Relaxed point defects in Sb3Te2S2 (C2/m)

Each is one defect in a periodic cell, named by the atoms that it adds and removes. Nearby atoms may have rearranged, and its site needn't be the most stable one. Unless it was free, the lattice is the bulk crystal's, which may come from another functional.

One S vacancy (S15Sb24Te16), relaxed in r2SCAN+rVV10:
55
Lattice="12.1014 0 6.7976 14.1434 8.8267 0.2342 -14.1434 8.8267 -0.2342" pbc="T T T"
Sb -0.009 4.389 0.012
Sb -0.224 8.727 0.043
Sb 0.315 12.828 0.656
Te -8.881 8.762 0.907
Te 5.142 13.181 1.068
Te 5.263 4.533 1.19
Te -1.646 6.557 1.213
Sb 2.776 2.2 1.34
Te 12.089 6.617 1.284
Te 5.172 8.761 1.318
Sb 2.548 11.011 1.343
Te 12.284 11.105 1.442
Te -1.983 11.308 1.419
Sb 2.79 15.659 1.512
Sb 3.034 6.823 1.582
Sb -4.136 8.732 1.757
Sb 10.043 8.689 1.804
Sb 10.114 4.576 1.878
Sb 10.122 12.959 1.855
S 1.355 4.165 2.097
S -5.697 6.846 2.158
S 1.399 8.855 2.222
Sb 15.053 8.948 2.219
S -5.655 10.697 2.259
S 8.378 6.931 2.512
S 8.475 11.165 2.478
S 0.762 14.262 2.618
S 3.771 6.565 4.339
S -3.376 8.498 4.284
S 3.679 10.965 4.332
S 10.588 4.687 4.366
S 17.963 10.758 4.435
S 10.695 8.551 4.511
S 10.684 13.194 4.471
S 17.845 6.538 4.566
Sb 2.148 4.7 4.909
Sb 2.128 9.044 4.94
Sb 16.18 8.972 4.89
Sb 9.022 2.048 4.988
Sb 9.111 6.697 4.995
Sb 9.033 11.371 5.006
Sb 9.17 15.492 5
Sb 16.071 4.63 5.087
Te -0.191 11.08 5.187
Te -0.055 6.508 5.347
Te 6.791 13.162 5.28
Te 6.901 4.089 5.391
Te 14.036 10.864 5.357
Te 6.773 8.863 5.522
Te 13.917 6.748 5.756
Te 21.147 8.807 5.784
Sb 5.016 11.076 6.453
Sb 5.052 6.733 6.595
Sb 19.002 11.083 6.671
Sb 18.875 6.672 6.859

One Te vacancy (S16Sb24Te15), relaxed in r2SCAN+rVV10:
55
Lattice="12.1014 0 6.7976 14.1434 8.8267 0.2342 -14.1434 8.8267 -0.2342" pbc="T T T"
Sb -4.503 8.83 0.158
Sb 0.122 8.83 0.344
Te 5.162 4.494 1.106
Te 5.139 8.83 1.106
Te 5.162 13.166 1.106
Sb 2.959 1.896 1.301
Te -1.791 6.41 1.26
Te 12.457 6.794 1.339
Te 12.457 10.866 1.339
Te -1.791 11.249 1.26
Sb 2.959 15.763 1.301
Sb 2.813 6.456 1.661
Sb 2.813 11.203 1.661
Sb 9.904 4.596 1.802
Sb 9.881 8.83 1.754
Sb 9.904 13.063 1.802
S 1.426 4.387 2.243
S 1.426 13.272 2.243
S 15.555 8.83 2.29
S 8.329 2.809 2.448
S 8.388 6.784 2.399
S 1.462 8.83 2.426
S 8.388 10.875 2.399
S 8.329 14.85 2.448
S -3.502 8.83 3.918
S 3.931 5.75 4.168
S 3.931 11.91 4.168
S 10.82 4.244 4.489
S 17.773 6.8 4.516
S 17.773 10.859 4.516
S 10.82 13.416 4.489
Te 5.97 8.83 4.621
S 10.657 8.83 4.619
Sb 9.143 2.407 4.787
Sb 9.143 15.252 4.787
Sb 16.226 4.642 5.079
Sb 16.2 8.83 5.118
Sb 16.226 13.018 5.079
Te -0.098 6.511 5.249
Te -0.098 11.148 5.249
Sb 9.168 6.896 5.494
Sb 9.168 10.763 5.494
Te 6.961 4.359 5.622
Te 6.961 13.3 5.622
Te 13.788 6.722 5.693
Te 21.003 8.83 5.738
Te 13.788 10.937 5.693
Sb -2.303 8.83 6.036
Sb 2.413 8.83 5.978
Sb 4.566 6.835 6.293
Sb 4.566 10.824 6.293
Sb 12 4.256 6.75
Sb 19.148 6.673 6.822
Sb 19.148 10.986 6.822
Sb 12 13.404 6.75
